Relaxed point defects in Ba2In2Si3O10S (Pca21)

Each is one defect in a periodic cell, named by the atoms that it adds and removes. Nearby atoms may have rearranged, and its site needn't be the most stable one. Unless it was free, the lattice is the bulk crystal's, which may come from another functional.

One interstitial O atom (Ba16In16O81S8Si24, charge -2), loosely relaxed in r2SCAN:
145
Lattice="0 5.3066 -8.8117 0 -5.3066 -8.8117 -23.1236 0 0" pbc="T T T"
S -3.514 -0.098 -16.133
S -15.094 0.056 -16.085
O -9.096 0.439 -14.835
O -20.631 -0.425 -14.732
Ba -6.283 -0.623 -14.585
Ba -17.946 0.731 -14.521
O -11.833 -1.184 -14.066
O -0.162 1.326 -14.03
O -8.939 -2.403 -13.616
O -20.356 2.395 -13.555
Ba -2.192 -0.44 -13.194
Ba -13.71 0.71 -13.221
In -10.036 -0.577 -13.09
In -21.623 0.631 -13.009
Si -4.739 1.918 -12.946
O -16.249 -0.419 -12.752
Si -16.276 -2.016 -12.72
O -6.108 -2.58 -12.572
O -4.705 0.306 -12.633
O -17.667 -2.751 -12.318
O -22.771 -0.94 -12.281
O -11.251 0.944 -12.32
O -17.646 2.552 -12.294
O -5.945 2.899 -12.241
In -8.001 -2.861 -11.728
S -19.534 0.017 -11.673
S -8.031 0.018 -11.711
In -7.901 2.459 -11.69
In -19.653 -2.419 -11.583
O -15.184 2.781 -11.558
In -19.633 2.894 -11.586
O -15.229 -2.517 -11.52
O -3.821 -2.872 -11.328
O -1.239 -2.692 -11.259
O -12.694 -2.531 -11.335
O -3.794 2.326 -11.328
O -1.158 2.527 -11.262
O -12.651 2.815 -11.305
O -21.709 -3.142 -11.176
O -10.078 -2.184 -11.195
O -10.022 3.084 -11.21
Si -11.246 -3.308 -11.09
Si -22.891 -1.985 -11.054
Si -11.225 1.994 -11.094
O -21.651 2.151 -11.143
Si -22.846 3.283 -11.035
Si -13.991 3.321 -10.55
Si -14.004 -1.99 -10.549
Si -2.487 1.938 -10.474
Si -2.512 -3.313 -10.42
O -14.023 -0.392 -10.376
O -2.349 0.337 -10.269
Ba -5.117 -0.626 -10.157
Ba -16.737 0.768 -10.148
O -7.492 -2.499 -9.756
O -11.285 -4.014 -9.631
O -19.118 -2.731 -9.568
O -22.821 -1.288 -9.598
O -11.279 1.27 -9.645
O -19.092 2.568 -9.581
O -7.44 2.772 -9.641
O -22.807 4.012 -9.589
O -14.219 -2.87 -9.201
O -14.233 2.431 -9.211
O -2.605 2.826 -9.105
O -2.691 -2.509 -9.029
Ba -20.98 -4.679 -8.808
Ba -9.351 -0.689 -8.846
Ba -21.01 0.615 -8.81
Ba -9.321 4.625 -8.818
In -13.031 -4.644 -8.656
In -13.03 0.663 -8.655
In -1.46 4.654 -8.598
O -6.889 -4.845 -8.464
In -1.493 -0.734 -8.518
Si -6.863 -3.249 -8.444
O -18.403 -0.379 -8.365
O -6.912 0.429 -8.356
Si -18.389 -1.975 -8.322
Si -6.855 2.025 -8.313
Si -18.399 3.316 -8.314
O -18.399 4.914 -8.347
O -16.941 -2.692 -8.159
O -5.446 -2.506 -8.237
O -16.96 2.592 -8.106
O -0.274 -4.38 -7.862
O -11.907 -0.902 -7.893
O -5.439 2.719 -7.942
O -11.905 4.387 -7.939
O -0.311 0.892 -7.83
O -7.954 -2.727 -7.272
S -15.093 0.063 -7.27
In -15.07 -2.38 -7.249
S -3.579 -0.055 -7.191
In -3.469 2.418 -7.16
In -15.069 2.917 -7.244
O -7.896 2.547 -7.112
In -3.786 -2.951 -7.002
O -19.215 -2.442 -6.953
O -19.281 2.838 -6.984
O -10.452 -2.746 -6.878
O -21.783 -2.635 -6.949
O -10.444 2.559 -6.925
O -21.858 2.685 -6.909
O -1.262 -2.078 -6.767
O -13.051 2.252 -6.751
Si -0.191 -3.278 -6.68
O -13.061 -3.051 -6.736
Si -11.855 -1.936 -6.654
O -1.364 3.132 -6.725
Si -11.85 3.372 -6.687
Si -0.227 1.974 -6.638
Si -9.064 -3.268 -6.194
Si -9.112 2.019 -6.152
Si -20.558 -2.016 -6.085
Si -20.595 3.286 -6.086
O -9.14 0.423 -5.982
O -20.62 -0.421 -5.908
O -5.574 -3.386 -5.662
Ba -6.402 -0.816 -5.721
Ba -17.945 0.742 -5.719
O -15.77 -2.753 -5.284
O -15.743 2.557 -5.264
O -11.842 -1.209 -5.208
O -0.193 1.284 -5.174
O -3.89 2.758 -5.123
O -3.318 -2.868 -4.931
O -8.809 -2.389 -4.848
O -20.374 2.396 -4.744
Ba -2.12 -0.666 -4.364
Ba -13.7 0.71 -4.404
In -10.04 -0.633 -4.237
In -21.621 0.63 -4.177
O -4.667 0.404 -3.968
Si -16.265 -2.017 -3.915
O -16.244 -0.421 -3.943
Si -4.66 2.002 -3.902
O -11.235 0.924 -3.484
O -22.714 -0.975 -3.443
S -8.026 -0.008 -2.884
S -19.524 0.031 -2.849
O -14.039 -0.388 -1.563
O -2.378 0.386 -1.535
Ba -5.097 -0.83 -1.386
Ba -16.735 0.763 -1.338

One interstitial O atom (Ba16In16O81S8Si24, charge -1, atomic moments summing to 0.9 μB), loosely relaxed in r2SCAN:
145
Lattice="0 5.3066 -8.8117 0 -5.3066 -8.8117 -23.1236 0 0" pbc="T T T"
S -15.088 0.047 -16.081
S -3.535 -0.032 -16.119
O -9.06 0.422 -14.803
O -20.641 -0.401 -14.745
Ba -6.32 -0.72 -14.553
Ba -17.934 0.737 -14.52
O -6.001 1.892 -14.134
O -11.811 -1.214 -14.029
O -0.195 1.313 -14.047
O -8.887 -2.412 -13.594
O -20.393 2.42 -13.562
Ba -2.173 -0.536 -13.221
Ba -13.702 0.702 -13.212
In -10.015 -0.602 -13.068
In -21.62 0.644 -13.022
Si -4.749 1.912 -12.862
Si -16.262 -2.019 -12.718
O -16.24 -0.422 -12.746
O -6.114 -2.621 -12.591
O -4.636 0.303 -12.626
O -17.647 -2.751 -12.284
O -22.767 -0.939 -12.317
O -11.215 0.924 -12.294
O -17.654 2.555 -12.297
O -6.013 2.865 -12.232
In -7.98 -2.891 -11.666
S -19.544 0.025 -11.68
S -8 -0.018 -11.678
In -7.985 2.423 -11.661
O -15.176 -2.527 -11.552
In -19.637 -2.415 -11.591
O -15.189 2.78 -11.553
In -19.632 2.899 -11.596
O -3.815 -2.875 -11.374
O -3.788 2.397 -11.413
O -1.222 -2.696 -11.329
O -12.641 -2.515 -11.288
O -1.186 2.576 -11.32
O -12.654 2.781 -11.298
O -21.703 -3.138 -11.189
O -21.676 2.16 -11.169
O -10.034 3.081 -11.176
Si -11.219 -3.328 -11.053
O -10.02 -2.226 -11.133
Si -22.872 -1.984 -11.092
Si -11.229 1.974 -11.069
Si -22.854 3.304 -11.071
Si -2.49 -3.309 -10.499
Si -13.983 -1.995 -10.541
Si -2.497 1.982 -10.526
Si -13.991 3.308 -10.545
O -14.016 -0.398 -10.362
O -2.37 0.386 -10.326
Ba -16.727 0.76 -10.16
Ba -5.121 -0.692 -10.127
O -7.268 -2.51 -9.736
O -11.265 -4.049 -9.603
O -19.147 -2.723 -9.567
O -22.841 -1.272 -9.639
O -11.267 1.255 -9.619
O -19.123 2.579 -9.581
O -7.41 2.77 -9.644
O -22.838 4.022 -9.62
O -14.219 -2.885 -9.201
O -14.225 2.42 -9.204
O -2.663 2.869 -9.163
O -2.674 -2.439 -9.142
Ba -20.97 -4.686 -8.824
Ba -9.343 -0.704 -8.821
Ba -20.976 0.628 -8.818
Ba -9.321 4.641 -8.787
In -13.031 -4.66 -8.637
In -1.47 -0.648 -8.606
In -13.027 0.646 -8.635
In -1.475 4.658 -8.621
O -6.829 -4.852 -8.39
Si -6.805 -3.257 -8.356
O -18.406 -0.38 -8.365
O -18.402 4.919 -8.358
Si -18.401 -1.978 -8.325
O -6.874 0.428 -8.338
Si -6.843 2.024 -8.31
Si -18.403 3.321 -8.322
O -16.955 -2.697 -8.159
O -16.964 2.595 -8.127
O -0.293 -4.38 -7.892
O -5.423 -2.509 -7.939
O -11.883 -0.917 -7.877
O -0.295 0.927 -7.874
O -5.436 2.737 -7.93
O -11.883 4.387 -7.898
O -7.984 -2.736 -7.281
S -15.087 0.054 -7.264
In -3.484 -2.876 -7.158
In -15.075 -2.389 -7.249
S -3.528 -0.025 -7.246
In -3.464 2.427 -7.198
In -15.07 2.908 -7.246
O -7.89 2.539 -7.111
O -21.833 -2.599 -6.951
O -19.249 -2.44 -6.963
O -19.286 2.85 -6.986
O -10.431 2.542 -6.89
O -21.871 2.721 -6.916
O -10.461 -2.782 -6.836
O -1.339 -2.139 -6.817
O -1.382 3.141 -6.778
Si -0.203 -3.299 -6.697
O -13.07 -3.051 -6.722
Si -0.226 1.993 -6.666
O -13.048 2.246 -6.735
Si -11.842 3.356 -6.658
Si -11.855 -1.95 -6.635
Si -9.063 -3.286 -6.166
Si -20.584 -1.997 -6.097
Si -9.095 2.01 -6.128
Si -20.597 3.308 -6.093
O -9.09 0.413 -5.961
O -20.651 -0.401 -5.932
Ba -6.38 -0.798 -5.755
Ba -17.936 0.743 -5.714
O -15.776 -2.758 -5.281
O -15.769 2.552 -5.276
O -11.834 -1.209 -5.194
O -0.217 1.289 -5.21
O -3.909 2.732 -5.167
O -3.615 -2.722 -5.08
O -8.811 -2.389 -4.828
O -20.389 2.416 -4.751
Ba -2.135 -0.665 -4.382
Ba -13.698 0.711 -4.391
In -10.033 -0.629 -4.229
In -21.625 0.643 -4.203
O -4.66 0.381 -3.986
Si -16.267 -2.019 -3.913
O -16.244 -0.423 -3.941
Si -4.663 1.979 -3.932
O -22.742 -0.952 -3.479
O -11.209 0.929 -3.467
S -19.54 0.033 -2.867
S -8.015 -0.023 -2.851
O -14.018 -0.401 -1.557
O -2.389 0.398 -1.549
Ba -5.131 -0.791 -1.357
Ba -16.725 0.756 -1.352

One interstitial S atom (Ba16In16O80S9Si24, charge -2), loosely relaxed in r2SCAN:
145
Lattice="0 5.3066 -8.8117 0 -5.3066 -8.8117 -23.1236 0 0" pbc="T T T"
S -3.587 -0.211 -16.157
S -15.107 0.063 -16.084
O -9.122 0.42 -14.824
O -20.567 -0.411 -14.695
Ba -6.36 -0.651 -14.602
Ba -17.963 0.698 -14.493
O -5.577 1.886 -14.438
O -11.862 -1.185 -14.056
O -0.069 1.313 -14.119
O -20.291 2.395 -13.544
Ba -2.148 -0.526 -13.215
Ba -13.725 0.716 -13.23
In -10.068 -0.604 -13.069
In -21.609 0.635 -13.007
Si -4.837 1.817 -12.866
Si -16.295 -2.029 -12.717
O -16.25 -0.432 -12.742
O -6.118 -2.571 -12.603
O -4.786 0.203 -12.632
O -22.768 -0.95 -12.29
O -11.263 0.938 -12.315
O -17.67 -2.753 -12.248
O -17.633 2.548 -12.22
O -6.003 2.834 -12.202
In -8.013 -2.877 -11.746
S -19.537 0.016 -11.65
S -8.051 -0.012 -11.7
In -7.965 2.422 -11.668
O -15.201 -2.546 -11.566
O -15.148 2.767 -11.605
In -19.643 2.887 -11.562
In -19.669 -2.426 -11.55
O -3.847 -2.835 -11.264
O -12.687 -2.529 -11.342
O -1.207 2.52 -11.264
O -12.638 2.828 -11.297
O -21.719 -3.159 -11.192
O -1.253 -2.693 -11.23
O -10.092 -2.193 -11.212
O -3.898 2.148 -11.218
O -21.692 2.182 -11.197
O -10.031 3.068 -11.187
Si -11.253 -3.321 -11.096
Si -22.883 -1.988 -11.054
Si -11.238 1.979 -11.084
Si -22.906 3.299 -11.077
Si -14.005 -2.003 -10.566
Si -13.992 3.316 -10.561
Si -2.529 -3.277 -10.361
O -14.04 -0.406 -10.387
Si -2.494 1.897 -10.446
O -2.299 0.303 -10.23
Ba -16.722 0.745 -10.167
Ba -5.107 4.417 -10.192
Ba -5.092 -0.57 -10.12
O -7.585 -2.538 -9.758
O -11.289 -4.03 -9.638
O -22.796 -1.276 -9.613
O -11.294 1.25 -9.639
O -7.451 2.741 -9.637
O -22.854 4.024 -9.625
O -19.214 -2.699 -9.498
O -19.205 2.621 -9.527
O -14.207 -2.88 -9.216
O -14.235 2.422 -9.226
O -2.616 2.836 -9.111
O -2.686 -2.501 -8.952
Ba -21 -4.758 -8.845
Ba -9.378 -0.701 -8.834
Ba -21.007 0.592 -8.824
Ba -9.352 4.603 -8.826
In -13.045 -4.651 -8.662
In -13.054 0.648 -8.66
In -1.461 4.681 -8.59
O -6.923 -4.869 -8.462
Si -6.936 -3.274 -8.462
In -1.427 -0.692 -8.468
O -18.403 -0.336 -8.391
O -18.395 4.948 -8.355
O -16.893 -2.615 -8.325
O -5.518 -2.517 -8.28
Si -18.365 -1.934 -8.337
O -6.941 0.405 -8.325
Si -6.896 2.001 -8.293
Si -18.392 3.35 -8.323
O -16.936 2.639 -8.243
O -0.317 -4.272 -7.936
O -11.923 -0.906 -7.882
O -0.278 1.013 -7.878
O -5.499 2.701 -7.879
O -11.921 4.383 -7.93
O -7.973 -2.75 -7.251
In -15.093 -2.389 -7.268
S -15.103 0.063 -7.264
In -15.104 2.92 -7.261
S -3.544 -0.005 -7.175
In -3.485 2.444 -7.173
In -3.904 -3.074 -7.124
O -7.971 2.539 -7.134
O -21.556 -2.784 -7.02
O -21.751 2.765 -6.985
O -10.478 -2.761 -6.871
O -19.017 -2.352 -6.859
O -10.506 2.521 -6.902
O -19.155 2.885 -6.916
O -0.854 -1.829 -6.769
O -1.29 3.24 -6.754
Si -0.052 -3.212 -6.732
O -13.09 -3.05 -6.731
Si -0.137 2.096 -6.704
O -13.106 2.268 -6.736
Si -11.891 3.369 -6.675
Si -11.879 -1.944 -6.647
Si -9.095 -3.288 -6.182
Si -9.158 1.997 -6.152
Si -20.452 -2.043 -6.094
Si -20.516 3.307 -6.074
O -9.158 0.402 -5.981
O -20.633 -0.452 -5.934
Ba -6.38 -0.832 -5.683
Ba -17.955 0.706 -5.718
O -15.837 -2.754 -5.309
O -15.833 2.553 -5.293
O -11.86 -1.221 -5.2
O -0.074 1.44 -5.222
O -3.771 2.628 -5.057
S -2.955 -2.803 -4.96
O -8.838 -2.41 -4.836
O -8.956 2.89 -4.814
O -20.342 2.389 -4.746
Ba -13.715 0.711 -4.409
Ba -2.05 -0.077 -4.337
In -10.053 -0.643 -4.243
In -21.579 0.606 -4.216
Si -16.276 -2.027 -3.915
O -16.246 -0.43 -3.942
O -4.721 0.405 -3.854
Si -4.673 2.005 -3.844
O -22.785 -0.917 -3.456
O -11.246 0.911 -3.489
S -19.509 0.027 -2.872
S -8.037 -0.026 -2.886
O -14.055 -0.395 -1.567
O -2.42 0.421 -1.5
Ba -16.728 0.743 -1.354

One interstitial S atom (Ba16In16O80S9Si24, charge -1, atomic moments summing to 0.8 μB), loosely relaxed in r2SCAN:
145
Lattice="0 5.3066 -8.8117 0 -5.3066 -8.8117 -23.1236 0 0" pbc="T T T"
S -3.61 -0.177 -16.182
S -15.109 0.054 -16.084
O -9.112 0.414 -14.779
O -20.581 -0.391 -14.73
Ba -6.34 -0.669 -14.564
Ba -17.945 0.711 -14.51
O -0.101 1.342 -14.127
O -11.855 -1.21 -14.037
O -8.958 -2.424 -13.576
O -20.329 2.415 -13.564
Ba -2.142 -0.617 -13.24
Ba -13.735 0.711 -13.225
In -10.08 -0.622 -13.037
In -21.609 0.65 -13.035
O -16.248 -0.43 -12.752
Si -16.286 -2.026 -12.724
Si -4.835 1.83 -12.671
O -4.801 0.22 -12.553
O -6.142 -2.582 -12.547
O -17.668 -2.752 -12.278
O -22.771 -0.947 -12.343
O -11.25 0.942 -12.303
O -17.648 2.546 -12.276
O -6.089 2.768 -12.124
In -8.044 -2.887 -11.68
S -19.552 0.026 -11.67
S -8.041 -0.036 -11.677
O -15.207 -2.539 -11.557
In -19.649 -2.417 -11.571
In -8.054 2.401 -11.591
O -15.186 2.775 -11.577
In -19.637 2.893 -11.59
O -3.813 -2.827 -11.336
O -1.222 -2.709 -11.296
O -12.69 -2.534 -11.329
O -3.876 2.265 -11.281
O -1.229 2.58 -11.328
O -12.673 2.803 -11.302
O -21.7 -3.142 -11.21
O -10.098 -2.196 -11.166
O -21.705 2.188 -11.212
O -10.078 3.09 -11.154
Si -11.264 -3.328 -11.073
Si -22.862 -1.978 -11.101
Si -11.269 1.977 -11.067
Si -22.897 3.319 -11.101
Si -14.011 -2.003 -10.557
Si -14.014 3.312 -10.55
Si -2.48 1.937 -10.485
Si -2.5 -3.282 -10.442
O -14.035 -0.405 -10.381
O -2.332 0.343 -10.294
Ba -16.725 0.753 -10.179
Ba -5.181 4.471 -10.156
Ba -5.147 -0.65 -10.08
O -7.586 -2.559 -9.68
O -22.803 -1.248 -9.666
O -11.296 -4.046 -9.622
O -11.305 1.244 -9.626
O -19.175 2.611 -9.562
O -7.521 2.728 -9.572
O -22.869 4.024 -9.64
O -19.19 -2.708 -9.523
O -14.211 -2.882 -9.208
O -14.241 2.421 -9.212
O -2.651 -2.454 -9.058
O -2.633 2.842 -9.142
Ba -20.976 -4.748 -8.865
Ba -9.4 -0.691 -8.805
Ba -20.969 0.614 -8.836
Ba -9.391 4.618 -8.786
In -13.055 -4.663 -8.65
In -13.065 0.637 -8.648
In -1.469 4.676 -8.608
In -1.403 -0.65 -8.534
O -6.923 -4.896 -8.393
Si -6.92 -3.302 -8.398
O -18.397 -0.345 -8.407
O -18.394 4.939 -8.372
O -16.899 -2.638 -8.289
Si -18.363 -1.943 -8.345
O -6.928 0.396 -8.283
Si -6.898 1.994 -8.259
Si -18.394 3.342 -8.336
O -5.483 -2.574 -8.235
O -16.949 2.618 -8.203
O -0.33 -4.288 -7.95
O -11.912 -0.911 -7.871
O -0.284 1.028 -7.917
O -5.482 2.701 -7.919
O -11.919 4.377 -7.906
In -3.716 -3.021 -7.279
In -15.079 -2.397 -7.264
S -15.101 0.052 -7.263
In -15.094 2.913 -7.256
S -3.537 -0.04 -7.204
In -3.489 2.418 -7.209
O -7.88 -2.78 -7.129
O -21.591 -2.762 -7.043
O -7.903 2.523 -7.037
O -21.796 2.789 -6.985
O -19.205 2.876 -6.957
O -10.428 -2.743 -6.877
O -19.051 -2.356 -6.883
O -10.465 2.536 -6.892
Si -0.067 -3.215 -6.759
O -0.922 -1.858 -6.825
O -1.345 3.208 -6.769
O -13.055 -3.075 -6.74
Si -0.16 2.089 -6.718
O -13.081 2.244 -6.734
Si -11.877 3.353 -6.661
Si -11.858 -1.958 -6.645
Si -9.086 -3.293 -6.13
Si -20.476 -2.028 -6.118
Si -9.143 1.996 -6.107
Si -20.54 3.323 -6.095
O -20.655 -0.435 -5.97
O -9.149 0.398 -5.944
Ba -6.414 -0.776 -5.662
Ba -17.939 0.722 -5.736
O -5.235 -3.221 -5.506
O -15.793 -2.761 -5.301
O -15.804 2.548 -5.289
O -11.848 -1.246 -5.192
O -0.105 1.414 -5.246
O -3.889 2.657 -5.127
S -2.859 -2.922 -5.041
O -8.846 -2.419 -4.78
O -20.36 2.411 -4.765
Ba -13.726 0.705 -4.405
Ba -2.037 -0.133 -4.349
In -10.068 -0.648 -4.212
In -21.57 0.626 -4.241
O -16.248 -0.428 -3.958
Si -16.277 -2.024 -3.926
O -4.723 0.398 -3.88
Si -4.7 2 -3.868
O -22.776 -0.893 -3.474
O -11.24 0.919 -3.478
S -19.514 0.031 -2.893
S -8.041 -0.028 -2.849
O -14.049 -0.398 -1.561
O -2.427 0.422 -1.526
Ba -16.729 0.749 -1.364

One interstitial Ba atom (Ba17In16O80S8Si24, charge +2), loosely relaxed in r2SCAN:
145
Lattice="0 5.3066 -8.8117 0 -5.3066 -8.8117 -23.1236 0 0" pbc="T T T"
S -3.551 -0.019 -16.087
S -14.854 -0.009 -15.977
Ba -11.688 0.807 -15.095
O -9.144 0.677 -14.998
O -20.699 -0.428 -14.752
Ba -6.305 -0.682 -14.596
Ba -18.09 0.675 -14.537
O -11.764 -1.578 -14.059
O -0.276 1.277 -14.046
O -20.461 2.378 -13.57
Ba -2.143 -0.629 -13.227
In -21.682 0.62 -13.033
Ba -14.158 0.567 -12.887
O -6.134 -2.608 -12.67
Si -16.346 -2.121 -12.688
In -10.225 -0.976 -12.675
O -16.433 -0.524 -12.679
O -4.704 0.391 -12.744
Si -4.678 1.988 -12.711
O -6.108 2.721 -12.475
O -11.359 0.795 -12.442
O -17.778 2.51 -12.363
O -22.802 -0.968 -12.318
O -17.689 -2.896 -12.249
S -8.088 -0.069 -11.782
S -19.624 -0.02 -11.68
In -8.005 2.385 -11.684
In -7.907 -2.93 -11.647
O -15.184 -2.601 -11.563
In -19.688 -2.448 -11.594
O -15.344 2.631 -11.584
In -19.72 2.882 -11.597
O -12.776 2.701 -11.514
O -3.837 -2.812 -11.399
O -3.79 2.456 -11.386
O -10.117 3.009 -11.356
O -1.245 -2.732 -11.346
O -1.216 2.58 -11.344
O -21.734 -3.166 -11.195
O -12.638 -2.544 -11.156
Si -11.327 1.924 -11.239
O -21.727 2.143 -11.168
Si -22.899 -2.013 -11.094
Si -22.88 3.309 -11.089
O -10.041 -2.347 -10.955
Si -11.278 -3.417 -10.793
Si -14.098 3.203 -10.704
Si -2.525 -3.295 -10.511
Si -14.053 -2.086 -10.478
Si -2.478 1.997 -10.502
O -14.138 -0.481 -10.363
O -2.426 0.401 -10.345
Ba -5.076 -0.67 -10.103
Ba -16.97 0.731 -10.117
O -7.212 -2.44 -9.758
O -11.369 1.234 -9.795
O -7.451 2.723 -9.659
O -19.137 -2.768 -9.586
O -22.876 -1.306 -9.639
O -19.159 2.561 -9.578
O -22.873 4.038 -9.646
O -11.4 -4.035 -9.281
O -14.199 2.491 -9.264
O -2.71 -2.402 -9.167
O -2.678 2.898 -9.166
O -14.262 -2.994 -9.144
In -13.226 -5.009 -8.976
Ba -21.035 -4.666 -8.827
Ba -9.291 -0.521 -8.812
Ba -21.023 0.596 -8.821
In -13.142 0.664 -8.751
Ba -9.261 4.549 -8.814
In -1.477 -0.648 -8.621
In -1.482 4.67 -8.628
O -6.884 -4.778 -8.362
Si -6.79 -3.183 -8.37
O -18.488 4.942 -8.358
Si -18.449 -2.033 -8.308
O -18.485 -0.434 -8.323
O -6.816 0.464 -8.32
Si -6.809 2.056 -8.307
Si -18.453 3.345 -8.336
O -16.963 2.706 -8.226
O -16.995 -2.747 -8.124
O -11.851 -0.748 -8.049
O -5.424 2.817 -7.972
O -0.364 -4.35 -7.909
O -5.404 -2.507 -7.888
O -0.345 0.948 -7.917
O -11.868 4.158 -7.919
S -15.236 0.094 -7.37
O -7.897 -2.526 -7.291
S -3.53 0 -7.271
In -15.131 2.804 -7.251
In -3.451 -2.893 -7.189
In -15.13 -2.356 -7.223
In -3.45 2.434 -7.209
O -7.843 2.597 -7.081
O -19.333 -2.513 -6.981
O -10.375 2.276 -6.969
O -19.268 2.857 -6.968
O -21.918 -2.588 -6.937
O -21.869 2.682 -6.949
O -10.413 -2.355 -6.764
O -1.42 -2.154 -6.772
O -13.079 2.035 -6.827
O -1.385 3.163 -6.79
Si -0.264 -3.311 -6.682
Si -0.24 1.996 -6.695
Si -11.809 3.027 -6.737
Si -11.837 -1.463 -6.63
O -13.126 -2.443 -6.412
Si -8.996 -3.033 -6.211
Si -20.645 -2.027 -6.097
Si -9.012 1.956 -6.116
Si -20.617 3.283 -6.104
O -20.675 -0.43 -5.933
O -8.867 0.382 -5.905
Ba -6.257 -0.73 -5.734
Ba -18.056 0.676 -5.7
O -15.862 -2.883 -5.306
O -11.653 -0.579 -5.315
O -15.804 2.541 -5.268
O -3.987 -2.579 -5.173
O -0.256 1.282 -5.243
O -3.939 2.75 -5.198
O -8.7 -2.283 -4.816
O -20.409 2.383 -4.765
O -8.977 2.805 -4.73
Ba -2.127 -0.633 -4.416
Ba -13.767 0.712 -4.396
In -9.934 -0.522 -4.156
In -21.664 0.633 -4.227
Si -16.388 -2.094 -3.973
O -16.277 -0.508 -4.002
Si -4.666 2.003 -3.95
O -4.64 0.406 -3.949
O -22.773 -0.967 -3.512
O -11.249 0.717 -3.06
S -19.605 0 -2.861
S -7.943 -0.043 -2.752
O -14.154 -0.49 -1.822
O -2.478 0.414 -1.533
Ba -16.902 0.726 -1.361
Ba -5.088 -0.713 -1.322

One interstitial Ba atom (Ba17In16O80S8Si24, charge +1, atomic moments summing to 0.8 μB), relaxed in r2SCAN:
145
Lattice="0 5.3066 -8.8117 0 -5.3066 -8.8117 -23.1236 0 0" pbc="T T T"
S -3.556 -0.035 -16.08
S -14.906 -0.002 -16.026
Ba -11.781 0.783 -15.354
O -20.71 -0.43 -14.757
O -9.214 0.643 -14.844
Ba -6.324 -0.723 -14.584
Ba -18.045 0.657 -14.57
O -11.717 -1.519 -14.112
O -0.283 1.264 -14.038
O -20.503 2.39 -13.555
Ba -2.151 -0.639 -13.219
In -21.678 0.61 -13.031
Ba -14.106 0.558 -12.967
In -10.096 -0.783 -12.89
Si -16.328 -2.105 -12.696
O -16.423 -0.51 -12.689
O -4.694 0.378 -12.749
Si -4.668 1.976 -12.707
O -6.117 -2.588 -12.606
O -11.33 0.906 -12.546
O -6.089 2.725 -12.504
O -17.807 2.481 -12.383
O -22.812 -0.969 -12.306
O -17.657 -2.881 -12.198
In -7.945 -2.887 -11.651
S -19.627 -0.027 -11.684
S -8.011 -0.022 -11.746
In -7.986 2.411 -11.672
O -15.108 -2.558 -11.627
In -19.67 -2.456 -11.588
O -15.368 2.54 -11.635
In -19.721 2.878 -11.6
O -12.79 2.729 -11.501
O -3.821 -2.83 -11.387
O -3.803 2.431 -11.36
O -1.239 -2.743 -11.328
Si -11.335 1.947 -11.271
O -1.227 2.577 -11.33
O -10.12 3.045 -11.321
O -21.731 -3.169 -11.193
O -21.734 2.136 -11.156
O -12.589 -2.5 -11.059
O -9.999 -2.185 -11.135
Si -22.894 -2.018 -11.085
Si -22.885 3.3 -11.073
Si -11.161 -3.305 -10.793
Si -14.16 3.177 -10.736
Si -2.516 -3.314 -10.497
Si -14.034 -2.023 -10.483
Si -2.483 1.979 -10.488
O -14.124 -0.416 -10.4
O -2.421 0.383 -10.336
Ba -5.114 -0.702 -10.107
Ba -16.94 0.711 -10.121
O -11.372 1.177 -9.862
O -7.243 -2.475 -9.721
O -7.367 2.764 -9.691
O -19.182 -2.76 -9.566
O -22.877 -1.314 -9.629
O -19.172 2.548 -9.586
O -22.878 4.02 -9.625
O -11.002 -3.842 -9.273
O -14.245 2.474 -9.289
In -13.185 -4.973 -9.206
O -14.356 -2.888 -9.155
O -2.713 -2.425 -9.151
O -2.678 2.875 -9.147
Ba -9.276 4.564 -8.887
Ba -21.028 -4.672 -8.822
Ba -9.35 -0.596 -8.834
Ba -21.019 0.598 -8.817
In -13.135 0.687 -8.753
In -1.481 -0.665 -8.608
In -1.486 4.652 -8.61
O -6.843 0.45 -8.362
O -18.497 4.924 -8.376
O -6.878 -4.814 -8.319
Si -6.825 -3.218 -8.332
Si -18.476 -2.031 -8.293
O -18.506 -0.432 -8.314
Si -6.815 2.041 -8.331
Si -18.46 3.327 -8.344
O -16.984 2.671 -8.213
O -17.034 -2.752 -8.103
O -11.864 -0.712 -7.962
O -11.74 4.016 -7.986
O -0.368 -4.364 -7.9
O -0.349 0.926 -7.89
O -5.431 2.781 -7.932
O -5.444 -2.524 -7.841
S -15.239 0.102 -7.368
S -3.541 -0.022 -7.269
In -15.127 2.847 -7.262
In -3.47 -2.903 -7.179
O -7.952 -2.614 -7.245
In -15.142 -2.345 -7.229
In -3.459 2.41 -7.193
O -7.891 2.576 -7.156
O -19.359 -2.515 -6.966
O -19.291 2.85 -6.981
O -21.936 -2.59 -6.932
O -10.412 2.096 -6.881
O -21.884 2.676 -6.931
O -1.429 -2.166 -6.767
O -13.097 2.05 -6.808
O -1.395 3.144 -6.773
Si -0.273 -3.323 -6.674
O -10.443 -2.351 -6.664
Si -0.246 1.981 -6.675
Si -11.774 2.986 -6.741
Si -11.859 -1.443 -6.548
O -13.159 -2.403 -6.334
Si -9.047 -3.06 -6.125
Si -20.666 -2.024 -6.087
Si -8.991 1.929 -6.113
Si -20.622 3.281 -6.1
O -20.698 -0.427 -5.929
O -8.784 0.375 -5.827
Ba -6.278 -0.747 -5.729
Ba -18.024 0.684 -5.709
O -15.903 -2.906 -5.34
O -15.854 2.533 -5.289
O -11.655 -0.561 -5.237
O -0.259 1.276 -5.219
O -3.943 2.734 -5.182
O -3.932 -2.6 -5.15
O -8.688 -2.267 -4.773
O -20.405 2.388 -4.759
O -8.869 2.889 -4.806
Ba -2.131 -0.638 -4.408
Ba -13.781 0.723 -4.385
In -21.655 0.629 -4.211
In -9.929 -0.495 -4.1
Si -16.411 -2.132 -3.996
O -16.314 -0.546 -4.029
O -4.647 0.398 -3.94
Si -4.669 1.995 -3.928
O -22.783 -0.963 -3.486
O -11.21 0.808 -3.052
S -19.598 0.001 -2.856
S -7.898 -0.009 -2.758
O -14.354 -0.533 -1.929
O -2.467 0.395 -1.525
Ba -5.11 -0.726 -1.305
Ba -16.86 0.737 -1.335
